Relaxed surfaces of IrCr3Cd2S8 (R-3m)

Miller indices refer to the conventional cell with roughly a = 7.2 Å, c = 17.8 Å. A slab's termination, or an adsorbate's site, needn't be the most stable one. Unless it was free, the lattice is the bulk crystal's, which may come from another functional.

A (01-12) slab (8 Cd, 12 Cr, 4 Ir and 32 S atoms), relaxed in r2SCAN with the first 26 atoms held:
56
Lattice="7.2371 0 0 0 14.562 0 0 0 24.6455" pbc="T T F"
S 2.044 1.884 10.869
S 5.193 1.884 10.869
S 2.044 9.165 10.869
S 5.193 9.165 10.869
Cr 3.619 0.044 11.02
Ir 3.619 3.684 11.02
Cr 3.619 7.325 11.02
Ir 3.619 10.965 11.02
S 2.044 5.485 11.171
S 5.193 5.485 11.171
S 2.044 12.766 11.171
S 5.193 12.766 11.171
Cd 0 1.903 12.323
Cd 0 9.184 12.323
S 3.619 3.919 13.405
S 3.619 7.116 13.425
S 3.619 11.2 13.405
S 3.619 14.397 13.425
Cr 1.809 5.526 13.586
Cr 5.428 5.526 13.586
Cr 1.809 12.807 13.586
Cr 5.428 12.807 13.586
S 0 3.937 13.748
S 0 11.218 13.748
S 0 7.134 13.768
S 0 14.415 13.768
Cd 3.619 12.806 7.936
S 0 3.464 8.191
S 0 10.643 8.183
S 0 0.376 8.261
S 0 7.561 8.264
S 3.619 0.49 8.489
Cr 1.748 1.995 8.593
Cr 5.489 1.995 8.593
S 3.619 3.557 8.596
S 3.619 7.506 8.598
Cr 1.75 9.042 8.596
Cr 5.487 9.042 8.596
S 3.619 10.581 8.575
Cd 0 12.758 9.53
Cd 0 5.48 9.623
Cd 3.619 1.997 14.87
Cd 3.619 9.113 15.004
Ir 0 0.053 16.007
Cr 0 3.775 16.033
S 1.586 5.519 16.011
S 5.651 5.519 16.011
Ir 0 7.315 15.997
Cr 0 10.879 16.026
S 1.619 12.857 16.035
S 5.618 12.857 16.035
S 1.497 9.131 16.338
S 5.74 9.131 16.338
S 1.591 1.726 16.442
S 5.646 1.726 16.442
Cd 3.619 14.331 16.718

A (10-11) slab (8 Cd, 12 Cr, 4 Ir and 32 S atoms), relaxed in r2SCAN:
56
Lattice="7.2371 0 0 0 12.6363 0 0 0 26.2099" pbc="T T F"
Cr 3.619 3.909 7.702
Cd 0 1.701 8.52
S 0 12.025 8.536
Cd 3.619 8.343 8.705
S 3.619 5.909 8.754
S 1.548 9.462 8.779
S 5.689 9.462 8.779
S 3.619 12.629 8.819
S 1.887 3.184 8.925
S 5.35 3.184 8.925
S 0 6.27 8.932
Cr 1.825 11.494 10.03
Cr 5.412 11.494 10.03
Ir 3.619 2.039 10.135
Ir 0 8.37 10.144
Cr 1.747 5.253 10.224
Cr 5.49 5.253 10.224
S 0 10.48 11.298
S 2.031 0.854 11.449
S 5.207 0.854 11.449
S 3.619 4.14 11.386
S 3.619 10.733 11.484
S 0 4.45 11.629
S 1.581 7.222 11.567
S 5.656 7.222 11.567
Cd 0 2.057 12.353
Cd 3.619 8.444 12.442
Cr 3.619 12.554 13.031
Cr 0 6.294 13.188
Cd 0 10.404 13.776
Cd 3.619 4.155 13.866
S 3.619 1.761 14.589
S 0 8.116 14.735
S 2.038 11.626 14.652
S 5.199 11.626 14.652
S 0 2.072 14.833
S 1.588 5.358 14.77
S 5.649 5.358 14.77
S 3.619 8.368 14.921
Cr 1.872 0.959 15.995
Cr 5.366 0.959 15.995
Ir 0 4.173 16.084
Ir 3.619 10.478 16.075
Cr 1.793 7.355 16.189
Cr 5.444 7.355 16.189
S 1.732 3.028 17.294
S 5.505 3.028 17.294
S 3.619 12.578 17.287
S 0 6.219 17.4
S 2.071 9.387 17.44
S 5.166 9.387 17.44
S 0 0.303 17.464
Cd 0 10.506 17.513
Cd 3.619 4.511 17.698
S 3.619 6.823 17.684
Cr 0 2.303 18.516

A (01-12) slab (8 Cd, 12 Cr, 4 Ir and 32 S atoms), relaxed in r2SCAN with the first 28 atoms held:
56
Lattice="7.2371 0 0 0 14.562 0 0 0 23.563" pbc="T T F"
S 1.575 5.393 9.786
S 5.662 5.393 9.786
S 1.575 12.674 9.786
S 5.662 12.674 9.786
Cr 0 3.553 9.938
Ir 0 7.193 9.938
Cr 0 10.834 9.938
Ir 0 14.474 9.938
S 1.575 1.713 10.089
S 5.662 1.713 10.089
S 1.575 8.994 10.089
S 5.662 8.994 10.089
Cd 3.619 5.412 11.24
Cd 3.619 12.693 11.24
S 0 0.147 12.323
S 0 3.344 12.342
S 0 7.428 12.323
S 0 10.625 12.342
Cr 1.809 1.755 12.504
Cr 5.428 1.755 12.504
Cr 1.809 9.036 12.504
Cr 5.428 9.036 12.504
S 3.619 0.165 12.666
S 3.619 3.362 12.685
S 3.619 7.446 12.666
S 3.619 10.643 12.685
Cd 0 5.378 13.768
Cd 0 12.659 13.768
S 3.619 6.86 7.123
S 3.619 14.141 7.123
S 3.619 3.867 7.213
S 3.619 11.148 7.213
S 0 3.771 7.545
Cr 1.807 5.37 7.519
Cr 5.43 5.37 7.519
S 0 7 7.542
S 0 11.052 7.545
Cr 1.807 12.651 7.519
Cr 5.43 12.651 7.519
S 0 14.281 7.542
Cd 3.619 1.689 8.396
Cd 3.619 8.97 8.396
Ir 3.619 3.5 14.949
Ir 3.619 10.781 14.949
S 2.021 1.737 14.991
S 5.216 1.737 14.991
Cr 3.619 7.068 15.01
S 2.021 9.018 14.991
S 5.216 9.018 14.991
Cr 3.619 14.349 15.01
S 2.036 5.197 15.363
S 5.201 5.197 15.363
S 2.036 12.478 15.363
S 5.201 12.478 15.363
Cd 0 3.139 15.639
Cd 0 10.42 15.639

A (11-23) slab (16 Cd, 24 Cr, 8 Ir and 64 S atoms), relaxed in r2SCAN with the first 44 atoms held:
112
Lattice="12.535 0 0 -4.1783 13.9496 0 0 0 26.7364" pbc="T T F"
Cr 5.223 1.61 11.203
Cr 11.49 1.61 11.203
Ir 4.178 5.098 11.203
Cr 3.134 8.585 11.203
Cr 9.401 8.585 11.203
Ir 2.089 12.072 11.203
Cd 0 5.706 11.572
Cd -2.089 12.681 11.572
S 3.269 2.946 11.74
S 1.18 9.921 11.74
S 2.36 6.432 12.013
S 0.271 13.407 12.013
S 9.537 2.703 12.14
S 8.357 6.613 12.123
S 7.447 9.678 12.14
S 6.268 13.588 12.123
Cr 8.357 0.671 12.75
Cr 6.268 7.646 12.75
S 6.268 1.705 13.377
S 5.088 5.615 13.359
S 4.178 8.68 13.377
S 2.998 12.59 13.359
S -0.271 1.886 13.487
S -2.36 8.86 13.487
S -1.18 5.372 13.76
S -3.269 12.347 13.76
Cd 2.089 2.612 13.927
Cd 0 9.587 13.927
Ir 10.446 3.22 14.297
Cr 3.134 6.708 14.297
Cr 9.401 6.708 14.297
Ir 8.357 10.195 14.297
Cr 1.045 13.682 14.297
Cr 7.312 13.682 14.297
Cd 6.268 3.828 14.666
Cd 4.178 10.803 14.666
S 9.537 1.069 14.833
S 7.447 8.043 14.833
S 8.627 4.555 15.106
S 6.538 11.53 15.106
S 3.269 0.825 15.234
S 2.089 4.736 15.216
S 1.18 7.8 15.234
S 0 11.71 15.216
S 5.957 5.201 6.955
S 3.868 12.176 6.955
S -0.429 5.631 7.151
S -2.518 12.606 7.151
S 0.919 2.204 7.541
S -1.17 9.179 7.541
Cd 1.686 6.351 8.013
Cd -0.403 13.325 8.013
Ir 0.059 0.043 8.202
Cr -0.981 3.544 8.202
Ir -2.03 7.017 8.202
Cr -3.07 10.518 8.203
Cr 5.093 3.739 8.344
Cr 3.004 10.714 8.344
S 9.548 4.867 8.488
S 7.459 11.841 8.488
Cd 6.63 6.824 8.598
Cd 4.541 13.799 8.598
S 10.705 1.336 8.904
S 8.616 8.31 8.904
S 4.216 1.584 8.98
S 2.127 8.558 8.98
S 3.139 4.643 9.11
S 1.05 11.618 9.11
Cr 2.057 2.552 9.63
Cr -0.032 9.527 9.63
S 0.913 0.531 10.24
S -1.176 7.506 10.241
S 0.01 3.575 10.311
S -2.08 10.55 10.311
S 6.045 3.794 10.456
S 3.956 10.768 10.456
S 7.205 0.264 10.625
S 5.116 7.239 10.625
Cd 8.55 4.526 10.721
Cd 6.461 11.501 10.721
Cr 0.028 5.796 15.898
Cr -2.061 12.77 15.898
S 11.414 3.733 16.434
S 9.325 10.708 16.434
S 10.409 6.766 16.52
S 3.982 6.971 16.541
S 8.32 13.741 16.52
S 1.893 13.946 16.541
S 5.041 3.558 16.802
S 2.952 10.533 16.802
Cd 8.539 0.515 17.206
Cd 6.45 7.49 17.206
Cr 9.356 4.686 17.304
Cr 3.053 4.854 17.299
Cr 7.267 11.661 17.304
Cr 0.964 11.829 17.299
Ir 4.276 1.358 17.392
Cd 0.443 2.05 17.399
Ir 2.187 8.333 17.392
Cd -1.646 9.025 17.399
S 1.213 6.187 17.984
S -0.876 13.162 17.984
S 2.543 2.762 18.318
S 0.454 9.737 18.318
S 8.901 2.698 18.448
Cr 6.711 3.348 18.425
S 7.533 5.582 18.439
S 6.811 9.673 18.448
Cr 4.622 10.323 18.425
S 5.444 12.557 18.439
S 5.475 1.786 19.349
S 3.385 8.761 19.349

A (02-21) slab (8 Cd, 12 Cr, 4 Ir and 32 S atoms, net moment 0.2 μB), relaxed in r2SCAN with the first 22 atoms held:
56
Lattice="7.2371 0 0 -3.6185 12.1071 0 0 0 26.727" pbc="T T F"
Cr 0 3.297 11.194
Cr -1.809 9.351 11.194
Cr 1.809 9.351 11.194
Cd 3.619 5.533 11.586
S 0 7.818 11.711
S 3.619 7.98 12.014
S 1.575 1.695 12.111
S 5.662 1.695 12.111
Ir 0 0 12.737
S -2.044 10.412 13.363
S 2.044 10.412 13.363
S 0 4.127 13.46
S 3.619 4.289 13.763
Cd 0 6.574 13.889
Cr 1.809 2.756 14.281
Cr 5.428 2.756 14.281
Cr 3.619 8.81 14.281
Cd 0 11.046 14.672
S 0 1.224 14.798
S 3.619 1.385 15.101
S -2.044 7.207 15.198
S 2.044 7.207 15.198
S 1.454 11.062 6.966
S 3.628 5.029 7.059
S 0.025 5.389 7.525
Cd 3.708 7.223 7.989
Cr 1.835 3.916 8.187
Cr 5.444 3.94 8.199
Cr 0.24 9.788 8.284
S 3.654 2.378 8.515
Cd 6.408 0.109 8.606
S -0.011 2.449 8.881
S -1.547 8.292 8.989
S 1.656 8.171 9.067
Ir 0.022 6.564 9.664
S 1.566 4.9 10.287
S 5.675 4.925 10.288
S 0.009 10.757 10.381
S 3.604 10.904 10.644
Cd 3.595 1.22 10.689
Ir 3.613 5.536 15.823
S 2.025 3.859 16.437
S 5.151 3.801 16.491
S 3.612 9.691 16.528
S 0.087 9.77 16.802
Cd 7.015 0.079 17.151
Cr 3.51 2.13 17.281
Cr 1.878 8.178 17.291
Cd -0.042 4.874 17.406
Cr -1.799 8.3 17.407
S 3.653 6.725 17.944
Ir -0.625 11.391 18.324
S 4.88 0.67 18.42
S 0.077 7.066 18.353
S 1.75 1.162 18.474
S -1.607 9.712 19.304

A (01-15) slab (16 Cd, 24 Cr, 8 Ir and 64 S atoms), relaxed in r2SCAN with the first 44 atoms held:
112
Lattice="7.2371 0 0 0 24.0558 0 0 0 26.8083" pbc="T T F"
Ir 3.619 1.142 11.202
Cr 1.809 7.156 11.202
Cr 5.428 7.156 11.202
Ir 0 13.169 11.202
Cr 1.809 19.183 11.202
Cr 5.428 19.183 11.202
Cd 3.619 11.002 11.62
Cd 0 23.03 11.62
S 0 8.662 11.734
S 3.619 20.69 11.734
S 2.044 2.705 12.107
S 5.193 2.705 12.107
S 3.619 8.532 12.052
S 1.575 14.733 12.107
S 5.662 14.733 12.107
S 0 20.56 12.052
Cr 3.619 4.434 12.756
Cr 0 16.462 12.756
S 2.044 6.163 13.404
S 5.193 6.163 13.404
S 1.575 18.191 13.404
S 5.662 18.191 13.404
S 3.619 0.336 13.459
S 0 12.364 13.459
S 0 0.206 13.777
S 3.619 12.234 13.777
Cd 0 9.893 13.891
Cd 3.619 21.921 13.891
Cr 1.809 1.712 14.309
Cr 5.428 1.712 14.309
Ir 3.619 7.726 14.309
Cr 1.809 13.74 14.309
Cr 5.428 13.74 14.309
Ir 0 19.754 14.309
Cd 0 5.559 14.727
Cd 3.619 17.587 14.727
S 3.619 3.219 14.841
S 0 15.247 14.841
S 0 3.089 15.159
S 2.044 9.29 15.214
S 5.193 9.29 15.214
S 3.619 15.117 15.159
S 1.575 21.318 15.214
S 5.662 21.318 15.214
S 1.564 5.431 6.981
S 5.183 17.459 6.981
S 3.632 11.337 7.156
S 0.014 23.365 7.156
S 0.015 11.086 7.533
S 3.634 23.114 7.533
Cd 3.727 9.046 7.873
Cd 0.109 21.074 7.873
Cr 1.823 0.477 8.214
Cr 5.455 0.48 8.211
Cr 1.836 12.508 8.211
Cr 5.441 12.504 8.214
Ir 0.273 6.662 8.277
Ir 3.891 18.69 8.278
S 0.024 2.042 8.445
S 3.643 14.07 8.445
Cd 3.023 4.339 8.576
Cd 6.642 16.367 8.576
S 3.625 1.96 8.905
S 0.006 13.988 8.905
S 5.714 8.128 9.009
S 2.095 20.156 9.009
S 1.642 8.26 9.052
S 5.261 20.288 9.052
Cr 0 9.911 9.639
Cr 3.619 21.939 9.639
S 1.562 11.603 10.328
S 5.677 11.598 10.329
S 2.058 23.626 10.329
S 5.18 23.631 10.328
S 7.231 5.751 10.357
S 3.613 17.779 10.357
S 3.612 5.645 10.633
S 7.231 17.673 10.633
Cd 7.22 3.117 10.655
Cd 3.602 15.145 10.655
Cr 3.636 10.989 15.919
Cr 0.017 23.017 15.919
S 5.613 0.668 16.463
S 1.545 0.785 16.543
S 3.643 6.865 16.538
S 1.994 12.695 16.463
S 5.164 12.813 16.543
S 0.025 18.893 16.538
S 0.098 6.806 16.834
S 3.717 18.834 16.834
Cd 3.355 4.366 17.187
Cd 6.974 16.394 17.187
Ir 7.076 2.366 17.326
Cr 1.882 8.375 17.322
Ir 3.458 14.394 17.326
Cr 5.501 20.403 17.322
Cr 5.448 8.215 17.491
Cr 1.829 20.243 17.491
Cd 7.18 11.758 17.566
Cd 3.562 23.785 17.566
S 3.647 9.791 18.004
S 0.029 21.819 18.004
Cr 6.608 5.176 18.383
S 0.078 9.5 18.38
Cr 2.989 17.204 18.383
S 3.697 21.528 18.38
S 5.321 3.303 18.491
S 1.269 3.798 18.496
S 1.702 15.331 18.491
S 4.887 15.825 18.496
S 5.462 6.781 19.35
S 1.843 18.809 19.35
